Relaxed structures: amorphous Sb43Ge26Te31

A learned potential made each cell by melting and quenching, and DFT then relaxed it at 0 K.

A cell of the glass, with its volume free (Ge25Sb42Te30), relaxed in r2SCAN+rVV10:
97
Lattice="14.4452 0 0 0 14.4452 0 0 0 14.4452" pbc="T T T"
Sb 3.273 0.247 0.026
Sb 12.72 5.88 0.16
Te 11.399 1.56 0.346
Sb 7.319 2.013 0.31
Ge 0.805 10.798 0.281
Sb 8.397 13.777 0.326
Sb 9.73 5.533 0.363
Sb 4.62 4.115 0.602
Sb 6.868 6.015 0.563
Ge 4.43 12.332 0.665
Ge 3.301 6.457 0.828
Sb 10.763 9.431 1.087
Sb 2.954 10.434 1.885
Ge 6.432 12.859 1.949
Sb 13.702 13.871 1.901
Sb 13.044 3.494 2.012
Sb 13.211 11.026 2.074
Sb 5.91 8.29 2.224
Ge 3.271 0.866 2.663
Te 12.462 7.511 2.726
Sb 10.544 4.782 3.041
Ge 7.1 10.72 2.992
Te 8.577 2.642 3.315
Te 0.449 5.64 3.289
Ge 9.404 9.81 3.367
Sb 3.25 7.175 3.466
Ge 1.381 13.958 3.471
Te 10.175 13.141 3.691
Te 5.522 0.076 3.802
Sb 2.376 3.189 3.844
Te 8.256 7.384 3.842
Ge 2.461 11.858 4.194
Ge 12.716 1.819 4.3
Te 4.645 4.809 4.299
Ge 10.304 1.142 4.589
Te 0.184 10.539 4.598
Sb 5.648 10.48 5.229
Ge 0.108 0.483 5.331
Ge 10.67 9.896 5.492
Te 12.606 3.998 5.928
Sb 12.481 8.013 6.039
Ge 13.683 12.699 6.052
Sb 6.751 7.936 6.178
Sb 11.042 12.382 6.339
Sb 2.089 1.927 6.486
Te 7.38 12.057 6.799
Ge 2.871 12.39 6.892
Te 8.127 4.729 7.043
Sb 1.088 6.594 7.01
Te 9.292 0.897 7.081
Sb 6.586 2.287 7.158
Sb 8.992 9.186 7.491
Sb 0.376 3.862 7.803
Te 3.714 10.001 7.838
Sb 3.851 6.503 7.929
Sb 10.701 6.813 7.936
Sb 10.879 3.008 8.147
Te 0.553 12.108 8.228
Te 4.607 14.18 8.23
Te 12.904 1.009 8.489
Te 4.125 3.74 8.455
Te 11.87 10.665 9.11
Sb 5.911 11.381 9.212
Ge 0.229 7.298 9.452
Sb 7.003 4.998 9.713
Ge 12.327 8.073 9.706
Sb 7.642 2.123 9.944
Te 7.159 8.84 9.982
Te 1.47 1.54 10.417
Sb 1.595 9.378 10.417
Te 8.432 12.848 10.465
Ge 3.777 0.272 10.669
Sb 11.564 0.043 10.823
Sb 3.604 7.258 10.766
Ge 10.175 3.394 11.217
Ge 1.367 5.814 11.212
Te 9.276 5.935 11.155
Sb 13.17 12.148 11.303
Sb 9.527 10.308 11.475
Te 2.998 12.352 11.503
Te 12.693 4.192 11.747
Ge 2.169 3.564 11.941
Sb 5.82 1.517 12.11
Sb 4.707 4.277 12.15
Te 12.363 8.262 12.535
Ge 6.91 13.481 12.526
Sb 13.387 1.545 12.626
Ge 6.626 7.49 12.687
Sb 5.359 11.335 12.803
Ge 0.511 8.979 12.957
Te 11.161 12.178 13.32
Ge 9.528 3.094 13.679
Sb 1.014 6.453 13.835
Te 4.281 8.479 13.869
Te 8.084 9.602 13.904
Sb 0.719 13.41 13.891
Te 1.295 3.08 14.377

A cell of the glass, with its volume free (Ge26Sb42Te31), relaxed in r2SCAN+rVV10:
99
Lattice="14.6752 0 0 0 14.6752 0 0 0 14.6752" pbc="T T T"
Sb 3.621 1.309 0.194
Ge 11.268 4.049 0.172
Sb 7.937 7.43 0.209
Ge 9.779 13.677 0.179
Sb 0.645 6.089 0.321
Ge 2.389 9.911 0.277
Sb 10.38 11.097 0.424
Sb 4.571 4.801 0.975
Te 8.544 3.918 1.215
Sb 11.595 0.636 1.378
Te 1.203 1.969 1.623
Ge 1.222 8.324 1.681
Te 6.512 11.04 1.69
Sb 5.441 7.461 1.807
Te 2.965 11.992 1.768
Sb 13.637 9.696 2.003
Ge 12.343 7.027 2.086
Sb 7.805 14.201 2.051
Sb 0.068 12.479 2.332
Ge 9.345 1.709 2.444
Sb 4.938 0.13 2.548
Te 12.661 4.275 2.572
Sb 2.145 4.561 2.647
Sb 8.946 10.483 3.077
Sb 9.732 7.222 3.244
Te 5.85 2.594 3.556
Te 11.885 13.612 3.565
Te 2.531 7.676 3.822
Sb 6.933 6.349 4.102
Ge 10.722 4.899 4.305
Ge 14.384 0.08 4.373
Ge 3.617 3.397 4.722
Sb 13.995 8.87 4.716
Ge 4.469 10.13 4.686
Sb 8.633 12.902 4.672
Te 2.533 0.906 4.932
Te 9.4 2.666 4.982
Sb 6.909 9.004 5.035
Te 5.802 12.579 5.182
Sb 1.066 11.12 5.271
Te 11.72 10.305 5.543
Te 13.524 2.276 5.816
Ge 10.39 8.065 5.757
Sb 5.371 4.852 6.416
Ge 11.15 1.076 6.488
Sb 1.28 5.807 6.52
Te 11.788 5.95 6.461
Te 14.173 13.096 6.526
Ge 3.912 9.285 7.085
Te 7.01 0.398 7.257
Ge 3.693 6.777 7.281
Ge 2.586 0.843 7.547
Sb 8.376 8.809 7.498
Te 9.223 11.522 7.465
Ge 1.573 9.927 7.598
Sb 0.001 7.825 8.142
Ge 6.687 12.478 8.112
Te 3.707 13.184 8.226
Sb 0.102 1.533 8.41
Sb 3.921 3.092 8.361
Ge 1.39 3.926 8.414
Te 7.688 5.611 8.415
Te 11.242 2.869 8.559
Ge 8.853 3.405 9.379
Sb 5.265 9.632 9.397
Sb 1.099 11.914 9.362
Ge 7.763 1.223 9.569
Sb 4.261 6.948 9.897
Sb 12.248 8.696 10.332
Te 13.026 11.324 10.386
Sb 9.62 14.177 10.395
Ge 1.005 4.864 10.611
Sb 1.52 7.486 10.614
Ge 3.954 14.227 10.7
Ge 8.875 6.662 10.85
Te 7.402 12.535 10.916
Ge 5.761 1.219 10.983
Sb 4.783 3.67 11.079
Sb 2.967 10.458 11.123
Te 1.617 0.552 11.172
Sb 13.089 4.897 11.239
Te 9.747 9.206 11.463
Te 9.407 4.01 11.925
Te 12.532 0.955 12.038
Te 6.693 6.834 12.386
Sb 2.225 3.38 12.478
Sb 4.469 12.43 12.584
Sb 13.666 7.327 12.709
Sb 9.779 0.898 12.88
Te 0.45 10.63 13.281
Sb 13.687 3.111 13.429
Ge 6.952 3.757 13.4
Te 6.557 0.924 13.452
Sb 3.088 6.051 13.506
Te 4.442 8.997 13.698
Sb 7.861 10.192 13.962
Sb 14.549 13.249 14.198
Ge 2.578 13.582 14.169
Te 11.252 6.789 14.284

A cell of the glass, with its volume free (Ge26Sb44Te31), relaxed in r2SCAN+rVV10:
101
Lattice="14.6555 0 0 0 14.6555 0 0 0 14.6555" pbc="T T T"
Ge 11.638 2.045 0.517
Te 6.497 5.174 0.606
Ge 13.888 7.66 0.599
Ge 5.561 11.271 0.606
Sb 1.218 1.602 1.088
Sb 13.829 3.639 1.081
Sb 9.159 2.973 1.161
Te 10.614 6.274 1.285
Sb 6.955 9.1 1.44
Te 1.67 7.056 1.58
Sb 12.418 14.38 1.699
Ge 5.49 0.52 1.878
Ge 2.26 9.697 2.179
Ge 12.09 8.448 2.33
Ge 4.989 12.838 2.442
Sb 3.281 3.959 2.677
Sb 8.022 0.786 2.839
Te 9.705 11.718 3.224
Sb 2.424 12.643 3.228
Te 4.451 8.367 3.258
Te 13.762 10.921 3.369
Te 14.389 1.026 3.554
Ge 4.275 1.697 3.621
Sb 5.826 5.29 3.624
Sb 10.765 3.681 3.678
Ge 11.985 12.748 3.942
Ge 13.556 3.713 4.018
Te 13 6.752 4.247
Ge 10.623 9.466 4.349
Sb 1.092 7.323 4.434
Sb 6.603 2.661 4.567
Sb 6.589 12.432 4.58
Sb 1.617 4.492 4.978
Sb 2.73 0.219 5.129
Ge 5.398 9.989 5.115
Te 10.156 1.388 5.318
Sb 9.326 5.497 5.454
Te 8.249 8.792 5.471
Te 2.866 11.011 5.558
Sb 4.129 5.223 6.358
Ge 8.513 3.132 6.509
Ge 11.985 10.169 6.496
Te 0.068 13.051 6.548
Te 13.116 2.3 6.635
Ge 12.116 12.741 6.585
Sb 4.747 13.318 6.608
Sb 8.627 11.195 6.922
Sb 14.321 9.002 7.121
Te 7.384 14.583 7.256
Sb 4.989 8.747 7.499
Sb 1.183 2.446 7.557
Sb 4.429 2.626 7.605
Sb 11.18 6.261 7.677
Te 6.7 6.25 7.87
Te 0.002 5.717 8.359
Ge 0.97 11.01 8.386
Ge 0.761 0.003 8.565
Sb 11.329 14.503 8.636
Sb 11.324 3.488 8.661
Te 6.348 10.85 8.715
Sb 2.768 6.365 8.767
Te 10.566 10.012 8.765
Sb 7.105 3.365 8.897
Ge 13.317 7.847 9.392
Te 2.821 13.116 9.402
Sb 9.135 6.966 9.695
Sb 3.03 3.677 9.925
Sb 7.384 0.496 10.078
Ge 13.573 14.086 10.13
Sb 9.612 12.825 10.25
Sb 13.68 3.758 10.331
Sb 4.445 0.705 10.403
Te 13.782 11.487 10.399
Te 2.569 9.572 10.58
Te 9.078 4.378 10.895
Ge 0.46 8.163 11.348
Te 5.372 4.298 11.539
Te 11.198 7.637 11.819
Te 6.264 7.913 11.837
Sb 7.901 10.227 11.823
Ge 1.565 11.803 11.791
Sb 11.983 4.96 12.342
Te 1.638 6.03 12.445
Ge 13.956 0.322 12.464
Sb 11.59 1.575 12.543
Te 1.464 1.846 12.515
Ge 10.416 13.748 12.687
Sb 6.311 12.384 12.953
Sb 3.568 14.458 12.969
Sb 7.666 1.686 13.281
Te 14.348 9.547 13.486
Ge 9.192 6.937 13.729
Ge 14.064 5.59 13.866
Sb 4.124 3.915 14.142
Te 11.9 12.173 14.172
Ge 5.21 1.474 14.289
Te 9.195 9.621 14.314
Sb 5.068 7.72 14.372
Te 3.272 10.335 14.379
Sb 8.342 13.819 14.394
Sb 14.572 13.553 14.649

A cell of the glass, with its volume free (Ge26Sb42Te31), relaxed in r2SCAN+rVV10:
99
Lattice="14.6382 0 0 0 14.6382 0 0 0 14.6382" pbc="T T T"
Ge 5.807 9.126 0.132
Te 7.912 0.22 0.249
Sb 5.888 2.832 0.397
Sb 11.461 13.706 0.535
Ge 3.273 9.348 0.635
Sb 13.484 3.106 0.831
Sb 0.282 11.848 0.864
Te 4.801 5.44 1.001
Ge 1.966 1.149 1.074
Sb 5.016 13.036 1.12
Sb 9.742 2.025 1.5
Ge 2.3 5.029 1.5
Ge 7.96 8.728 1.511
Te 12.228 9.502 1.52
Sb 1.509 7.631 1.811
Te 9.241 6.473 2.17
Sb 2.885 11.484 2.31
Sb 4.235 0.894 2.379
Te 7.557 3.4 2.643
Sb 13.388 13.592 2.707
Te 8.321 12.366 3.031
Sb 0.209 1.623 3.08
Ge 11.178 7.892 3.26
Ge 4.648 9.993 3.812
Te 1.848 4.013 3.897
Sb 11.008 4.269 3.86
Te 13.096 6.181 3.876
Te 3.537 7.548 3.885
Sb 7.563 9.81 3.927
Te 0.273 9.721 4.723
Sb 3.619 13.729 4.656
Sb 9.153 1.017 4.806
Sb 11.794 12.472 4.9
Sb 12.639 2.206 5.088
Te 6.636 6.967 5.316
Sb 10.145 9.23 5.325
Sb 7.224 13.588 5.361
Te 0.993 14.115 5.624
Sb 6.047 4.243 6.061
Te 4.687 1.199 6.325
Ge 10 4.902 6.252
Te 4.021 10.778 6.297
Ge 2.133 8.776 6.434
Ge 8.403 2.995 6.459
Ge 8.946 7.138 6.503
Sb 11.187 0.146 6.638
Sb 14.107 3.807 6.937
Sb 13.746 11.46 6.893
Te 8.762 12.27 7.343
Sb 2.698 5.757 7.529
Sb 12.426 8.882 7.493
Sb 2.025 1.329 7.64
Ge 6.229 9.271 7.638
Sb 12.036 5.666 7.75
Te 4.749 7.271 8.848
Te 8.272 2.197 8.943
Sb 6.596 4.728 8.904
Te 1.448 10.074 8.915
Sb 8.439 7.842 9.034
Te 13.717 2.021 9.087
Sb 3.94 3.594 9.27
Ge 7.085 13.046 9.323
Te 12.56 13.009 9.286
Ge 14.314 8.222 9.424
Te 2.714 13.921 9.416
Sb 5.279 0.624 9.49
Ge 0.924 6.05 9.528
Sb 10.52 9.791 9.453
Te 5.467 10.954 9.837
Sb 10.548 5.348 10.191
Ge 14.557 4.022 10.669
Ge 11.334 7.791 11.082
Ge 3.502 8.944 11.084
Ge 14.264 12.368 11.151
Te 8.838 13.025 11.268
Ge 2.287 6.748 11.446
Ge 7.385 9.775 11.402
Ge 12.411 4.358 11.877
Te 3.985 4.764 11.91
Sb 1.814 2.62 12.019
Sb 13.686 8.749 11.998
Sb 11.106 1.99 12.053
Sb 7.88 0.964 12.191
Sb 0.019 0.232 12.3
Sb 4.973 1.02 12.356
Te 5.741 7.836 12.475
Te 7.62 4.287 13.128
Te 9.637 7.581 13.087
Te 2.093 10.316 13.144
Sb 3.85 13.021 13.129
Te 0.402 6.649 13.333
Te 12.502 11.825 13.282
Te 6.92 11.296 13.641
Ge 12.735 1.057 13.924
Ge 9.955 3.534 13.939
Ge 1.541 13.893 14.227
Sb 11.798 5.476 14.29
Ge 1.371 3.277 14.59
Sb 9.861 10.006 14.612

A cell of the glass, with its volume free (Ge26Sb44Te31), relaxed in r2SCAN+rVV10:
101
Lattice="14.6772 0 0 0 14.6772 0 0 0 14.6772" pbc="T T T"
Ge 5.885 0.243 0.039
Te 7.268 4.374 0.003
Sb 1.538 0.601 0.348
Ge 0.915 5.48 0.364
Sb 2.827 3.2 0.538
Te 6.529 8.08 0.464
Sb 0.176 12.285 0.572
Sb 10.298 7.663 0.768
Sb 7.649 11.226 0.884
Sb 4.684 6.038 1
Te 2.1 7.766 1.311
Sb 8.692 13.841 1.449
Sb 11.258 5.006 1.551
Sb 12.998 8.442 1.564
Sb 5.12 12.444 1.594
Ge 12.555 12.575 1.783
Te 4.958 1.926 1.962
Sb 12.034 1.839 2.097
Ge 13.919 5.102 2.268
Sb 0.074 2.53 2.713
Te 8.432 2.319 2.779
Sb 1.468 11.015 2.851
Ge 9.051 8.167 3.143
Sb 12 10.497 3.289
Te 4.737 10.035 3.371
Ge 12.114 14.263 3.494
Sb 7.652 10.446 3.649
Ge 9.592 4.454 3.663
Te 5.528 5.52 3.787
Te 2.546 13.441 3.827
Ge 9.763 13.73 3.964
Sb 2.251 5.291 4.204
Ge 7.97 6.223 4.203
Te 6.095 14.231 4.571
Ge 14.231 10.939 4.79
Ge 4.023 1.269 4.852
Sb 14.151 5.409 4.947
Te 11.044 7.79 4.885
Sb 8.419 0.991 5.302
Sb 2.566 7.912 5.454
Ge 4.295 11.914 5.472
Sb 13.914 13.866 5.481
Sb 13.976 2.26 5.576
Sb 10.06 11.683 5.689
Te 10.758 3.464 5.79
Te 14.417 8.284 5.75
Te 5.333 3.266 6.544
Ge 2.892 4.32 6.603
Ge 9.328 8.959 6.636
Te 7.922 6.3 6.849
Te 2.259 10.854 6.934
Sb 6.418 10.014 7.136
Ge 11.866 13.122 7.09
Te 3.097 0.175 7.417
Te 7.888 12.447 7.48
Sb 10.653 5.665 7.597
Sb 1.154 2.514 7.773
Te 3.497 6.586 7.91
Ge 1.061 13.038 8.02
Sb 10.786 0.451 8.503
Te 14.129 5.112 8.577
Sb 13.242 11.419 8.587
Te 11.085 9.374 8.71
Sb 4.297 9.782 9.115
Ge 5.199 2.835 9.246
Sb 13.513 0.866 9.366
Sb 5.183 13.509 9.439
Te 7.011 0.963 9.458
Sb 7.136 8.601 9.7
Sb 10.157 3.816 9.904
Te 6.663 4.863 9.985
Te 0.773 8.864 10.036
Ge 12.853 3.299 10.209
Sb 8.907 11.049 10.224
Sb 1.558 6.129 10.28
Sb 2.826 2.485 10.643
Ge 12.897 8.002 10.646
Te 1.712 12.684 10.681
Sb 10.204 13.663 10.888
Sb 12.835 12.555 11.178
Ge 3.433 14.563 11.171
Sb 5.479 9.86 11.806
Te 6.723 12.403 11.773
Te 10.353 5.867 11.884
Ge 12.372 10.026 12.126
Te 4.109 6.022 12.61
Sb 7.022 6.371 12.636
Sb 13.923 3.514 12.697
Te 9.815 9.764 12.691
Sb 14.261 0.661 12.843
Ge 4.12 3.332 12.846
Te 14.396 6.689 12.843
Te 10.192 1.771 12.89
Sb 6.602 2.268 12.88
Sb 1.465 8.91 13.309
Ge 11.362 4.027 13.569
Ge 3.663 14.308 13.618
Te 3.607 11.657 13.989
Ge 13.827 10.016 14.194
Ge 12.044 0.588 14.38
Sb 10.857 12.895 14.486

A cell of the glass, with its volume free (Ge26Sb42Te31), relaxed in r2SCAN+rVV10:
99
Lattice="14.6716 0 0 0 14.6716 0 0 0 14.6716" pbc="T T T"
Sb 10.263 0.44 0.367
Sb 2.002 0.773 0.389
Sb 4.171 3.985 0.565
Te 5.094 11.134 0.899
Sb 9.868 3.225 1.131
Te 6.106 1.949 1.168
Sb 1.773 7.482 1.203
Sb 9.679 10.733 1.35
Sb 12.845 14.004 1.365
Te 12.364 7.037 1.505
Sb 12.643 3.24 1.911
Sb 1.027 13.232 1.979
Ge 4.398 0.007 2.078
Sb 1.783 3.152 2.084
Sb 4.395 6.486 2.097
Te 8.308 6.925 2.086
Ge 10.452 8.451 2.506
Sb 8.623 14.107 2.462
Sb 2.851 10.598 2.564
Ge 12.127 5.301 3.511
Sb 12.691 1.031 3.739
Ge 9.047 3.123 3.662
Sb 10.398 12.175 3.698
Ge 0.827 7.361 3.784
Te 14.325 9.744 3.874
Te 5.881 13.149 3.946
Te 3.277 1.519 4.119
Sb 6.464 2.903 4.115
Ge 10.017 0.944 4.241
Sb 4.701 9.019 4.28
Ge 3.394 12.329 4.601
Sb 1.392 14.129 4.681
Sb 9.828 5.322 4.914
Sb 8.313 10.452 4.873
Ge 14.011 5.794 5.019
Te 10.702 8.898 5.118
Te 3.776 5.165 5.215
Ge 2.722 7.55 5.281
Te 0.109 3.337 5.609
Sb 6.263 0.558 5.895
Ge 0.494 10.946 6.155
Ge 8.912 0.315 6.457
Te 12.938 12.688 6.45
Sb 3.835 10.614 6.575
Sb 11.258 3.505 6.718
Te 6.958 3.972 6.749
Te 6.47 7.756 6.742
Sb 2.417 3.71 7.244
Ge 13.623 6.606 7.344
Ge 8.058 11.166 7.495
Ge 8.954 2.522 7.63
Ge 2.186 7.949 7.636
Te 5.69 12.244 7.918
Sb 8.838 6.9 8.073
Sb 14.439 9.118 8.086
Ge 1.136 5.83 8.224
Sb 11.411 11.099 8.245
Te 1.216 0.618 8.394
Sb 9.416 13.223 8.502
Ge 13.768 13.9 8.732
Sb 11.707 5.343 8.835
Sb 4.555 8.036 8.935
Te 11.804 0.974 9.224
Ge 8.606 9.347 9.152
Te 5.676 1.722 9.605
Te 4.716 5.301 9.628
Te 2.627 11.241 9.833
Ge 8.084 2.863 9.945
Sb 13.542 3.542 10.297
Sb 7.601 5.599 10.446
Sb 2.617 13.963 10.628
Sb 13.259 12.137 10.748
Te 0.53 6.024 10.782
Te 6.603 9.215 10.902
Ge 10.25 9.949 10.994
Sb 6.928 13.895 10.982
Sb 0.433 9.94 11.059
Te 12.022 8.087 11.512
Te 2.227 2.448 11.754
Ge 10.283 6.026 11.979
Sb 11.117 0.38 12.091
Sb 8.448 1.414 12.2
Ge 4.931 2.244 12.245
Ge 10.644 12.221 12.23
Ge 0.408 13.509 12.261
Sb 2.824 5.106 12.378
Te 11.971 4.009 12.61
Te 3.547 8.321 12.921
Sb 8.492 9.424 13.001
Te 4.896 14.291 12.967
Ge 3.853 11.089 13.059
Te 8.065 12.212 13.331
Te 6.76 5.31 13.648
Te 1.138 11.373 13.729
Sb 14.075 0.893 13.796
Te 11.879 11.082 14.311
Ge 9.237 5.753 14.518
Te 0.756 5.146 14.55
Sb 5.82 7.957 14.65
